Relaxed structures from a DFT study of interstitial H in amorphous In-Ga-Zn oxide (In:Ga:Zn = 10:1:1)

They can include metastable forms and reference structures, such as a clean host or a free molecule. Learned potentials proposed many of the starting structures, and made any amorphous part.

A periodic cell (Ga6HIn60O105Zn6, charge +1), relaxed in HSE06:
178
Lattice="13.3438 0 0 0 13.3438 0 0 0 13.3438" pbc="T T T"
In 8.315 7.035 0.147
O 5.958 0.802 0.233
O 3.293 1.491 0.178
In 11.88 1.512 0.304
O 0.366 2.585 0.348
O 4.141 5.888 0.298
O 6.463 9.265 0.365
In 3.374 3.774 0.531
O 6.899 5.566 0.523
O 9.306 8.989 0.459
Ga 11.169 9.32 0.455
O 8.117 12.127 0.672
O 1.223 10.704 0.834
O 11.487 11.136 0.843
O 4.132 11.889 0.75
In 6.581 2.806 1.137
O 12.847 5.128 1.085
O 10.644 2.89 1.271
Ga 1.776 8.963 1.268
In 5.223 10.308 1.642
In 11.135 6.071 1.676
O 11.703 8.129 1.721
O 3.553 9.062 1.691
In 9.96 12.495 1.696
In 4.751 0.207 1.961
Zn 0.301 3.587 1.953
O 5.007 3.731 2.035
In 5.32 5.807 2.003
O 11.975 0.176 2.136
In 13.225 11.743 2.087
O 9.078 6.884 2.204
O 2.191 4.172 2.302
In 9.309 8.848 2.795
O 6.308 1.356 2.903
O 1.351 8.145 2.896
O 9.144 0.518 3.049
In 9.719 2.544 3.048
O 9.447 10.882 2.96
O 5.858 11.937 2.975
O 3.235 0.984 3.11
O 7.897 3.589 3.066
O 10.521 4.803 3.32
In 1.72 6.001 3.371
O 3.813 6.448 3.352
O 6.636 6.255 3.542
O 12.595 10.399 3.554
O 0.231 2.768 3.698
O 5.459 9.143 3.656
In 8.576 5.5 3.793
O 13.038 6.142 3.828
In 12.745 8.294 3.762
In 3.308 8.756 3.773
O 0.719 12.726 3.806
In 7.45 13.118 3.924
In 2.538 2.856 3.967
In 12.485 0.848 4.172
O 3.217 10.832 4.197
O 10.736 8.406 4.328
In 6.335 2.861 4.395
Ga 6.484 7.841 4.449
Zn 10.671 10.819 4.418
In 12.206 4.261 4.458
In 2.73 12.925 4.52
O 8.096 8.666 4.609
O 11.015 2.38 4.686
In 5.294 10.962 4.817
O 4.437 3.54 4.862
O 2.025 4.822 5.208
O 11.573 12.393 5.179
In 4.027 5.761 5.383
O 2.817 7.558 5.387
In 0.08 11.251 5.395
O 7.167 1.18 5.604
O 7.127 11.758 5.58
O 2.546 1.655 5.704
O 8.93 6.266 5.747
Ga 9.541 8.175 5.74
O 0.237 9.114 5.741
O 4.439 12.68 5.84
O 7.388 3.897 5.957
O 5.745 7.114 5.975
O 12.97 1.158 6.237
O 9.858 10.263 6.169
O 1.719 12.252 6.326
O 12.323 4.504 6.496
O 4.703 9.963 6.577
Zn 0.844 5.183 6.777
In 3.871 2.879 6.877
In 11.431 2.201 6.995
In 8.36 2.265 7.015
In 6.968 5.655 6.964
In 1.881 8.277 6.999
In 5.999 13.316 7.044
In 10.766 12.166 7.149
O 9.894 0.711 7.188
In 1.325 0.826 7.218
O 4.62 4.851 7.194
O 10.576 7.699 7.199
In 8.075 10.667 7.194
In 10.474 5.574 7.336
In 3.356 11.348 7.288
In 12.257 8.805 7.396
O 12.518 11.021 7.425
O 10 3.522 7.643
O 0.273 7.104 7.616
O 5.41 1.841 7.767
In 5.408 8.511 7.818
O 7.525 8.834 7.934
O 1.979 10.023 8.246
O 3.451 7.715 8.303
O 2.555 2.069 8.405
O 7.031 12.066 8.383
O 1.872 5.062 8.504
O 8.533 5.681 8.485
O 6.085 6.683 8.688
O 9.674 11.156 8.729
O 4.334 12.543 8.679
O 12.188 1.884 9.04
O 7.787 2.6 8.974
In 4.051 5.854 9.017
O 1.243 12.984 9.04
O 11.545 5.545 9.149
In 0.323 11.033 9.274
In 0.247 6.117 9.522
O 12.474 9.179 9.484
In 5.781 2.758 9.624
Ga 8.332 4.224 9.641
In 7.887 7.464 9.554
O 4.882 9.695 9.614
In 3.128 0.465 9.817
In 2.106 3.493 10.025
In 11.511 3.58 9.958
O 4.094 4.031 9.969
In 2.925 9.066 10.01
Zn 8.595 12.135 9.985
In 5.719 11.661 10.076
In 10.574 9.764 10.19
O 12.133 12.151 10.246
In 13.18 0.648 10.365
O 0.182 4.136 10.44
O 9.697 7.915 10.408
O 1.663 7.424 10.529
O 6.76 4.403 10.557
O 4.724 1.482 10.835
O 9.709 4.407 10.807
Zn 10.731 6.361 10.946
O 1.673 1.593 10.951
O 4.45 6.805 11.038
O 1.394 10.329 11.037
O 7.292 13.087 10.963
O 6.918 10.286 11.137
O 12.604 6.51 11.496
O 9.647 11.122 11.504
O 3.837 12.457 11.451
O 7.176 7.278 11.631
In 0.154 8.501 11.589
In 5.6 8.745 11.707
H 4.981 2.904 11.967
O 11.589 3.042 12.037
In 5.795 5.478 12.038
O 3.63 9.233 12.098
O 11.807 9.544 12.104
In 11.492 11.99 12.217
O 2.091 4.631 12.343
In 2.754 6.705 12.325
Ga 4.531 0.586 12.435
O 13.123 0.136 12.485
In 13.288 4.517 12.51
O 5.18 3.499 12.707
In 2.763 11.053 12.67
In 8.007 0.433 12.759
In 8.063 10.455 12.845
Zn 1.497 1.284 12.89
In 9.759 3.745 12.869
O 10.259 0.214 13.07
O 8.139 2.485 13.184
O 10.03 5.824 13.15
O 1.29 7.864 13.265

A periodic cell (Ga6HIn60O105Zn6, charge +1), relaxed in r2SCAN:
178
Lattice="13.3438 0 0 0 13.3438 0 0 0 13.3438" pbc="T T T"
O 5.994 0.939 0.221
O 3.272 1.71 0.166
In 8.314 7.052 0.153
In 11.892 1.515 0.274
O 0.37 2.645 0.279
O 4.219 5.947 0.349
O 6.482 9.171 0.344
O 9.303 9.007 0.492
Ga 11.164 9.317 0.467
O 6.976 5.479 0.563
In 3.487 3.856 0.714
O 4.123 11.791 0.748
O 8.08 12.144 0.679
O 1.211 10.717 0.819
O 11.468 11.137 0.854
O 12.883 5.165 1.091
In 6.683 2.933 1.189
O 10.705 2.93 1.262
Ga 1.729 8.998 1.315
In 5.213 10.227 1.619
In 11.144 6.087 1.691
O 11.724 8.138 1.73
O 3.536 8.954 1.657
In 9.943 12.497 1.68
In 4.791 0.164 1.82
Zn 0.284 3.588 1.926
O 11.968 0.199 2.111
In 5.399 5.882 2.052
In 13.214 11.757 2.062
O 5.093 3.795 2.194
O 9.069 6.883 2.219
O 2.166 4.199 2.321
In 9.264 8.86 2.821
O 6.315 1.324 2.889
O 1.324 8.167 2.936
O 5.888 11.892 2.918
O 3.255 0.963 2.993
In 9.746 2.538 3.028
O 7.918 3.58 3.038
O 9.38 10.909 2.986
O 9.172 0.52 3.054
O 10.525 4.786 3.309
In 1.709 6.024 3.417
O 3.829 6.439 3.375
O 12.531 10.409 3.536
O 6.673 6.244 3.618
O 5.472 9.083 3.624
O 0.221 2.739 3.651
In 8.603 5.481 3.827
O 13.012 6.137 3.848
In 12.707 8.299 3.775
In 3.323 8.7 3.777
O 0.718 12.719 3.777
In 2.517 2.809 3.923
In 7.453 13.092 3.897
O 3.232 10.789 4.115
In 12.471 0.837 4.152
O 10.694 8.345 4.338
In 6.332 2.831 4.368
In 12.212 4.241 4.445
Zn 10.633 10.859 4.415
In 2.761 12.893 4.423
Ga 6.482 7.829 4.514
O 11.007 2.383 4.706
O 8.067 8.701 4.675
In 5.318 10.933 4.765
O 4.42 3.526 4.854
O 1.992 4.759 5.199
O 11.555 12.41 5.174
In 4.001 5.703 5.423
O 2.725 7.467 5.361
In 0.06 11.235 5.363
O 7.186 1.147 5.591
O 2.537 1.564 5.615
O 7.136 11.724 5.579
O 0.211 9.101 5.723
O 8.925 6.255 5.776
Ga 9.516 8.169 5.778
O 4.459 12.653 5.754
O 7.423 3.877 5.925
O 5.692 7.069 5.999
O 12.975 1.153 6.205
O 9.894 10.254 6.169
O 1.735 12.181 6.252
O 12.275 4.476 6.498
O 4.666 9.87 6.494
Zn 0.779 5.206 6.708
In 3.89 2.778 6.787
In 11.442 2.214 6.981
In 6.926 5.598 6.989
In 1.859 8.257 6.987
In 5.995 13.267 7.047
In 8.333 2.226 7.05
In 1.325 0.713 7.156
O 9.909 0.715 7.232
In 8.076 10.633 7.191
In 3.375 11.309 7.226
In 10.764 12.163 7.166
O 4.624 4.77 7.26
O 10.524 7.703 7.26
In 10.444 5.563 7.351
In 12.216 8.81 7.38
O 12.523 11.017 7.416
O 0.23 7.09 7.59
O 5.488 1.867 7.69
O 10.014 3.492 7.774
In 5.395 8.476 7.813
O 7.54 8.764 7.876
O 1.979 10.007 8.223
O 2.629 1.899 8.3
O 3.421 7.657 8.293
O 1.808 5.023 8.383
O 7.036 12.017 8.407
O 8.512 5.644 8.485
O 4.376 12.554 8.539
O 6.059 6.657 8.707
O 9.672 11.12 8.731
O 12.344 1.948 8.991
O 7.747 2.56 9.011
O 1.211 12.926 9.008
In 4.029 5.812 9.079
O 11.548 5.565 9.16
In 0.309 10.989 9.275
In 0.256 6.135 9.514
In 7.887 7.43 9.545
O 12.466 9.136 9.483
In 5.67 2.785 9.577
In 1.929 3.318 9.646
Ga 8.293 4.187 9.649
O 4.901 9.626 9.608
In 3.109 0.267 9.871
In 11.482 3.588 9.91
In 2.914 9.072 9.98
Zn 8.567 12.094 9.968
O 3.862 3.99 10.103
In 5.665 11.697 10.141
In 10.562 9.744 10.196
O 12.099 12.132 10.226
In 13.167 0.612 10.349
O 9.678 7.899 10.441
O 0.228 4.159 10.461
O 6.654 4.424 10.46
O 1.688 7.393 10.559
O 4.802 1.274 10.668
O 9.668 4.439 10.809
O 1.687 1.556 10.889
Zn 10.705 6.353 10.975
O 1.356 10.259 11.041
O 7.313 13.065 10.962
O 4.482 6.743 11.054
O 6.943 10.258 11.106
O 3.764 12.076 11.153
O 12.585 6.494 11.513
O 9.638 11.111 11.515
O 7.19 7.199 11.637
In 0.141 8.477 11.601
In 5.633 8.702 11.635
H 2.652 4.502 11.704
O 11.581 3.045 11.984
In 5.815 5.402 12.083
O 3.623 9.111 12.121
O 11.793 9.542 12.11
In 11.482 11.976 12.213
Ga 4.765 1.684 12.411
O 13.15 0.131 12.48
In 13.229 4.556 12.494
O 2.153 4.795 12.491
In 2.893 6.997 12.451
In 2.781 11.034 12.639
In 7.997 0.456 12.745
Zn 1.524 1.348 12.832
O 5.208 3.458 12.779
In 8.046 10.463 12.844
In 9.774 3.777 12.864
O 10.259 0.221 13.058
O 10.067 5.863 13.14
O 8.176 2.517 13.158
O 1.224 7.869 13.331

A periodic cell (Ga6HIn60O105Zn6, charge +1), relaxed in HSE06:
178
Lattice="13.3438 0 0 0 13.3438 0 0 0 13.3438" pbc="T T T"
In 8.326 7.063 0.131
O 5.969 0.948 0.238
O 3.249 1.768 0.151
In 11.88 1.518 0.283
O 0.343 2.649 0.285
O 6.471 9.213 0.341
O 4.199 5.955 0.364
O 6.954 5.555 0.544
O 9.297 9.004 0.467
Ga 11.159 9.324 0.455
In 3.495 3.881 0.718
O 8.092 12.152 0.669
O 1.234 10.729 0.832
O 11.482 11.142 0.83
O 4.13 11.789 0.756
O 12.865 5.165 1.084
In 6.669 2.899 1.214
O 10.669 2.905 1.261
Ga 1.741 9.005 1.322
In 5.215 10.236 1.633
In 11.136 6.088 1.671
O 11.693 8.142 1.732
O 3.543 8.974 1.68
In 9.944 12.494 1.682
In 4.796 0.148 1.837
Zn 0.306 3.601 1.923
In 5.397 5.892 2.048
O 11.971 0.186 2.119
In 13.215 11.749 2.07
O 5.109 3.816 2.185
O 9.085 6.884 2.202
O 2.183 4.196 2.335
In 9.307 8.841 2.809
O 6.306 1.336 2.908
O 1.339 8.157 2.934
O 5.887 11.9 2.935
O 3.265 0.945 3.002
In 9.74 2.514 3.03
O 9.444 10.874 2.951
O 9.147 0.502 3.055
O 7.928 3.572 3.062
O 10.535 4.798 3.296
In 1.726 6.019 3.429
O 3.836 6.438 3.389
O 12.575 10.396 3.538
O 6.693 6.263 3.583
O 5.476 9.095 3.644
O 0.227 2.751 3.652
In 8.613 5.487 3.798
In 12.728 8.288 3.775
In 3.33 8.706 3.784
O 0.722 12.717 3.78
In 2.523 2.8 3.926
O 13.039 6.134 3.852
In 7.434 13.112 3.924
O 3.244 10.787 4.139
In 12.489 0.833 4.157
O 10.723 8.38 4.343
In 6.329 2.841 4.384
In 12.206 4.239 4.432
Zn 10.649 10.836 4.42
In 2.761 12.882 4.426
Ga 6.496 7.829 4.501
O 8.095 8.674 4.646
O 11.019 2.367 4.676
In 5.319 10.935 4.781
O 4.417 3.514 4.855
O 2.007 4.777 5.204
O 11.579 12.392 5.183
In 4.002 5.71 5.428
O 2.763 7.496 5.381
In 0.065 11.221 5.37
O 7.166 1.151 5.612
O 2.54 1.564 5.612
O 7.13 11.729 5.582
O 0.214 9.091 5.736
O 8.932 6.241 5.754
Ga 9.532 8.158 5.759
O 4.452 12.647 5.769
O 7.383 3.87 5.948
O 5.716 7.061 5.986
O 12.985 1.182 6.208
O 9.861 10.266 6.174
O 1.735 12.174 6.252
O 12.266 4.498 6.468
O 4.692 9.889 6.524
Zn 0.77 5.197 6.707
In 3.879 2.785 6.789
In 8.331 2.227 7.042
In 11.424 2.182 6.983
In 6.955 5.613 6.969
In 1.865 8.247 6.998
In 1.329 0.704 7.142
In 5.972 13.271 7.061
O 9.905 0.69 7.209
O 4.583 4.773 7.249
O 10.552 7.68 7.221
In 8.06 10.642 7.207
In 3.372 11.304 7.226
In 10.754 12.134 7.156
In 10.456 5.546 7.339
In 12.23 8.794 7.391
O 12.516 11.001 7.418
O 0.246 7.099 7.619
O 5.444 1.852 7.71
O 9.995 3.483 7.683
In 5.391 8.47 7.82
O 7.52 8.782 7.898
O 1.99 9.996 8.222
O 2.602 1.901 8.287
O 3.428 7.646 8.305
O 1.775 5.006 8.391
O 7.014 12.024 8.409
O 8.52 5.644 8.48
O 4.356 12.54 8.552
O 6.07 6.646 8.683
O 9.665 11.12 8.738
O 12.273 1.925 9.019
O 7.73 2.578 8.985
O 1.205 12.92 8.996
O 11.559 5.524 9.148
In 4.054 5.809 9.077
In 0.314 10.979 9.272
In 0.266 6.115 9.522
In 7.889 7.431 9.531
O 12.459 9.146 9.479
In 5.667 2.778 9.579
In 1.938 3.316 9.642
Ga 8.281 4.19 9.643
O 4.9 9.607 9.626
In 3.104 0.265 9.871
In 11.498 3.58 9.944
In 2.916 9.061 9.983
Zn 8.559 12.092 9.981
O 3.864 3.989 10.073
In 5.653 11.697 10.144
In 10.568 9.748 10.203
O 12.119 12.111 10.243
In 13.163 0.596 10.331
O 9.689 7.898 10.393
O 0.24 4.139 10.48
O 6.65 4.414 10.468
O 1.69 7.39 10.565
O 4.776 1.298 10.682
O 9.664 4.407 10.796
O 1.676 1.545 10.864
Zn 10.712 6.351 10.936
O 1.37 10.245 11.029
O 7.316 13.084 10.97
O 4.488 6.728 11.064
O 6.922 10.297 11.127
O 3.762 12.086 11.162
O 12.591 6.486 11.492
O 9.645 11.102 11.52
O 7.196 7.235 11.613
In 0.15 8.474 11.599
In 5.64 8.72 11.64
H 2.617 4.511 11.721
O 11.571 3.074 12.011
In 5.82 5.409 12.082
O 3.635 9.106 12.123
O 11.796 9.509 12.105
In 11.469 11.999 12.211
Ga 4.753 1.711 12.423
In 2.899 7 12.448
O 13.114 0.164 12.454
In 13.22 4.56 12.501
O 2.137 4.811 12.51
In 2.803 11.023 12.64
In 7.984 0.461 12.752
Zn 1.506 1.392 12.808
O 5.218 3.476 12.792
In 8.042 10.474 12.849
In 9.758 3.768 12.865
O 10.252 0.224 13.069
O 10.048 5.845 13.135
O 8.161 2.516 13.184
O 1.245 7.893 13.322

A periodic cell (Ga6HIn60O105Zn6, charge -1), relaxed in r2SCAN:
178
Lattice="13.3438 0 0 0 13.3438 0 0 0 13.3438" pbc="T T T"
O 6.039 0.85 0.062
O 3.368 1.6 0.196
In 8.323 6.988 0.158
In 11.915 1.481 0.311
O 4.218 5.912 0.277
O 0.421 2.539 0.371
O 6.5 9.134 0.419
O 6.954 5.414 0.491
O 9.304 8.948 0.522
Ga 11.162 9.282 0.494
In 3.406 3.864 0.573
O 4.073 11.795 0.732
O 8.074 12.157 0.693
O 1.199 10.692 0.817
O 11.472 11.098 0.903
In 6.696 2.962 1.022
O 12.86 5.091 1.108
O 10.711 2.908 1.26
Ga 1.743 8.963 1.263
In 5.216 10.257 1.598
In 4.68 0.235 1.696
O 3.53 9.011 1.672
In 9.937 12.487 1.698
In 11.153 6.037 1.765
O 11.711 8.104 1.762
Zn 0.244 3.544 1.974
In 5.355 5.886 1.979
O 5.099 3.788 2.135
In 13.207 11.738 2.079
O 11.938 0.163 2.162
O 9.041 6.836 2.235
O 2.159 4.168 2.281
O 6.262 1.341 2.641
In 9.266 8.817 2.816
O 7.87 3.571 2.924
O 1.307 8.143 2.896
O 5.755 11.928 2.91
O 3.224 0.989 3.044
In 9.696 2.527 2.996
O 9.397 10.871 2.974
O 9.117 0.497 3.068
In 1.648 5.99 3.323
O 3.773 6.436 3.315
O 10.459 4.761 3.363
O 6.616 6.302 3.537
O 5.421 9.144 3.625
O 12.546 10.399 3.571
O 0.226 2.731 3.715
O 12.939 6.103 3.741
In 8.512 5.437 3.839
In 12.7 8.274 3.78
In 3.269 8.722 3.756
O 0.664 12.734 3.815
In 7.322 13.131 3.774
In 2.426 2.824 3.952
In 6.084 2.901 4.045
In 12.418 0.822 4.246
O 10.69 8.346 4.344
O 3.079 10.775 4.279
Zn 10.626 10.854 4.416
In 12.154 4.198 4.517
Ga 6.453 7.876 4.46
In 2.672 12.958 4.485
O 11.009 2.352 4.581
O 8.053 8.705 4.65
O 4.279 3.523 4.836
In 5.232 10.963 4.768
O 1.934 4.841 5.182
O 6.809 1.194 5.339
O 11.546 12.346 5.301
In 3.981 5.725 5.355
O 2.793 7.522 5.37
In 0.093 11.188 5.388
O 7.077 11.77 5.542
O 7.197 4.087 5.636
O 2.407 1.629 5.709
O 0.229 9.042 5.723
O 4.359 12.681 5.739
O 8.891 6.281 5.766
Ga 9.511 8.169 5.779
O 5.671 7.144 5.959
H 9.428 2.016 6.129
O 9.822 10.213 6.143
O 12.741 1.244 6.345
O 1.633 12.301 6.335
O 12.292 4.736 6.477
O 4.711 9.98 6.572
In 7.819 2.415 6.748
In 3.818 2.832 6.85
Zn 0.834 5.248 6.766
In 6.984 5.74 6.909
In 1.922 8.312 6.979
In 5.923 13.27 6.964
O 4.59 4.816 7.168
O 10.548 7.701 7.25
In 8.009 10.613 7.165
In 3.308 11.377 7.223
In 1.149 0.865 7.275
In 11.031 1.821 7.347
In 10.816 11.845 7.286
In 10.563 5.579 7.428
In 12.294 8.692 7.466
O 12.615 10.859 7.453
O 5.561 1.945 7.591
O 0.362 7.098 7.652
In 5.413 8.501 7.817
O 7.551 8.717 7.853
O 9.891 0.184 7.998
O 10.251 3.553 8.205
O 3.462 7.702 8.291
O 2.005 10.031 8.254
O 7.047 12.098 8.318
O 2.585 1.975 8.406
O 8.569 5.635 8.418
O 1.921 5.009 8.476
O 4.406 12.586 8.509
O 6.094 6.629 8.671
O 7.821 2.567 8.805
O 9.569 10.923 8.78
In 4.039 5.816 8.995
O 12.357 1.831 9.09
O 1.211 12.927 9.06
O 11.65 5.689 9.23
In 0.321 10.967 9.336
Zn 8.734 12.699 9.404
Ga 8.535 4.11 9.529
In 5.839 2.768 9.562
In 0.344 6.1 9.563
In 7.909 7.364 9.554
O 12.45 9.114 9.561
O 4.971 9.634 9.616
In 3.125 0.271 9.846
In 11.6 3.611 9.923
In 2.156 3.406 9.996
O 4.146 3.979 9.979
In 2.979 9.085 9.997
In 5.775 11.753 10.125
In 10.492 9.723 10.263
O 12.123 12.099 10.274
O 0.268 4.109 10.444
In 13.211 0.586 10.46
O 6.918 4.332 10.488
O 1.712 7.422 10.527
O 9.673 7.841 10.491
O 4.861 1.262 10.58
O 9.769 4.471 10.832
O 7.499 13.16 10.774
O 1.768 1.521 11.003
Zn 10.786 6.348 11.03
O 4.493 6.712 10.989
O 1.385 10.252 11.062
O 3.812 12.083 11.126
O 6.826 10.352 11.275
O 12.666 6.45 11.587
O 7.173 7.21 11.639
In 0.157 8.452 11.613
In 5.624 8.704 11.688
O 9.688 11.031 11.665
O 11.668 3 12.009
In 5.838 5.349 11.954
O 3.618 9.08 12.121
O 11.828 9.49 12.162
Ga 4.801 1.635 12.331
In 2.821 6.773 12.325
In 11.498 11.918 12.254
O 2.141 4.67 12.364
In 0.005 4.51 12.528
O 13.201 0.052 12.561
In 2.796 11.021 12.601
In 8.06 0.402 12.656
O 5.201 3.42 12.715
In 9.84 3.756 12.841
Zn 1.574 1.247 12.934
In 8.078 10.442 12.891
O 10.297 0.194 13.076
O 8.236 2.478 13.078
O 10.093 5.841 13.189
O 1.275 7.807 13.305

A periodic cell (Ga6HIn60O105Zn6, charge -1), relaxed in r2SCAN:
178
Lattice="13.3438 0 0 0 13.3438 0 0 0 13.3438" pbc="T T T"
O 6.037 0.871 0.072
O 3.369 1.595 0.187
In 8.298 6.998 0.159
In 11.906 1.488 0.315
O 4.173 5.897 0.294
O 0.411 2.559 0.382
O 6.512 9.106 0.408
O 6.929 5.418 0.467
O 9.31 8.944 0.523
Ga 11.169 9.274 0.507
In 3.383 3.858 0.577
O 4.093 11.778 0.723
O 8.064 12.149 0.676
O 1.212 10.693 0.823
O 11.468 11.094 0.918
In 6.69 2.975 1.002
O 12.856 5.132 1.13
O 10.729 2.94 1.253
Ga 1.747 8.958 1.265
In 5.231 10.234 1.595
In 4.681 0.215 1.691
In 11.099 6.023 1.743
O 3.54 8.995 1.674
In 9.922 12.472 1.702
O 11.716 8.077 1.76
Zn 0.188 3.56 1.99
In 5.344 5.884 1.965
O 5.082 3.777 2.131
In 13.21 11.744 2.082
O 11.925 0.168 2.17
O 9.029 6.822 2.24
O 2.127 4.151 2.299
O 6.22 1.304 2.71
O 7.863 3.55 2.818
In 9.232 8.801 2.824
O 1.314 8.115 2.892
O 5.77 11.896 2.901
O 3.195 0.953 3.026
In 9.687 2.524 2.956
O 9.381 10.851 2.972
O 9.104 0.494 3.06
O 3.765 6.405 3.323
O 10.449 4.746 3.358
In 1.653 5.962 3.39
O 6.617 6.326 3.492
O 12.572 10.38 3.558
O 0.149 2.732 3.726
O 5.425 9.105 3.655
In 12.706 8.255 3.769
In 3.271 8.704 3.755
O 0.656 12.738 3.825
In 7.317 13.142 3.8
In 2.404 2.772 3.909
In 8.478 5.399 3.867
O 12.972 6.088 3.869
In 6.061 2.918 4.027
In 12.366 0.815 4.252
O 10.697 8.39 4.342
O 3.083 10.754 4.292
Zn 10.639 10.795 4.398
Ga 6.456 7.834 4.506
In 2.671 12.931 4.487
In 12.093 4.185 4.556
O 10.88 2.327 4.676
O 8.055 8.671 4.689
O 4.248 3.5 4.847
In 5.241 10.942 4.755
O 1.97 4.782 5.288
O 11.536 12.325 5.258
O 7.269 4.145 5.408
In 4.022 5.724 5.353
O 2.796 7.498 5.372
In 0.096 11.188 5.379
O 6.92 1.268 5.458
O 7.084 11.785 5.528
O 2.316 1.621 5.689
O 0.235 9.047 5.726
O 4.389 12.682 5.718
O 9.004 6.233 5.779
Ga 9.529 8.129 5.779
O 5.722 7.043 6.002
O 9.82 10.225 6.141
In 8.42 2.54 6.341
O 1.655 12.277 6.341
O 12.713 1.191 6.353
O 12.242 4.635 6.547
O 4.753 9.968 6.575
In 3.478 3.005 6.837
Zn 0.772 5.248 6.777
In 5.986 13.262 6.92
In 6.928 5.491 7.041
In 1.911 8.311 6.968
H 5.923 2.442 7.13
O 4.588 4.79 7.193
In 8.02 10.611 7.154
In 3.347 11.366 7.221
In 10.801 11.878 7.239
In 1.118 0.814 7.281
O 10.555 7.746 7.276
In 11.046 1.841 7.364
In 10.532 5.614 7.415
O 12.608 10.893 7.448
In 12.299 8.725 7.463
O 5.241 1.911 7.572
O 0.349 7.088 7.643
In 5.425 8.454 7.807
O 9.814 0.22 7.92
O 7.528 8.757 7.895
O 7.36 3.343 8.119
O 2.011 10.036 8.246
O 10.103 3.507 8.306
O 3.455 7.712 8.277
O 7.046 12.091 8.311
O 2.481 2.013 8.428
O 1.923 4.987 8.482
O 8.612 5.778 8.454
O 4.418 12.615 8.495
O 6.085 6.585 8.722
O 9.594 10.951 8.771
In 3.997 5.848 9.009
O 12.319 1.839 9.11
O 1.211 12.931 9.076
O 11.629 5.675 9.213
In 0.324 10.979 9.331
Ga 8.518 4.181 9.438
Zn 8.742 12.666 9.406
In 5.774 2.875 9.529
In 0.318 6.103 9.563
In 7.918 7.446 9.558
O 12.47 9.126 9.561
O 4.969 9.625 9.607
In 3.127 0.291 9.838
In 11.563 3.621 9.95
O 4.123 4.041 10.03
In 2.973 9.093 9.992
In 2.133 3.429 10.076
In 5.765 11.745 10.099
In 10.516 9.752 10.262
O 12.125 12.107 10.284
In 13.207 0.597 10.471
O 4.86 1.325 10.543
O 0.232 4.125 10.455
O 1.712 7.416 10.516
O 9.676 7.892 10.535
O 7.017 4.15 10.601
O 7.504 13.238 10.73
O 9.736 4.492 10.819
O 1.766 1.522 11.022
Zn 10.754 6.357 11.021
O 4.493 6.716 11.01
O 1.392 10.262 11.057
O 3.826 12.119 11.127
O 6.817 10.371 11.278
O 12.645 6.468 11.576
O 7.166 7.199 11.62
In 0.155 8.463 11.606
In 5.621 8.703 11.678
O 9.682 11.059 11.652
In 5.847 5.333 11.925
O 11.65 3.013 12.02
O 3.618 9.09 12.115
O 11.837 9.516 12.174
Ga 4.806 1.643 12.316
O 2.122 4.653 12.34
In 2.812 6.771 12.327
In 11.502 11.918 12.269
In 13.32 4.532 12.544
O 13.2 0.062 12.574
In 8.064 0.395 12.644
In 2.802 11.03 12.594
O 5.181 3.43 12.712
In 9.806 3.762 12.82
In 8.09 10.43 12.883
Zn 1.562 1.252 12.957
O 10.297 0.191 13.086
O 8.249 2.452 13.098
O 10.064 5.844 13.177
O 1.273 7.818 13.293
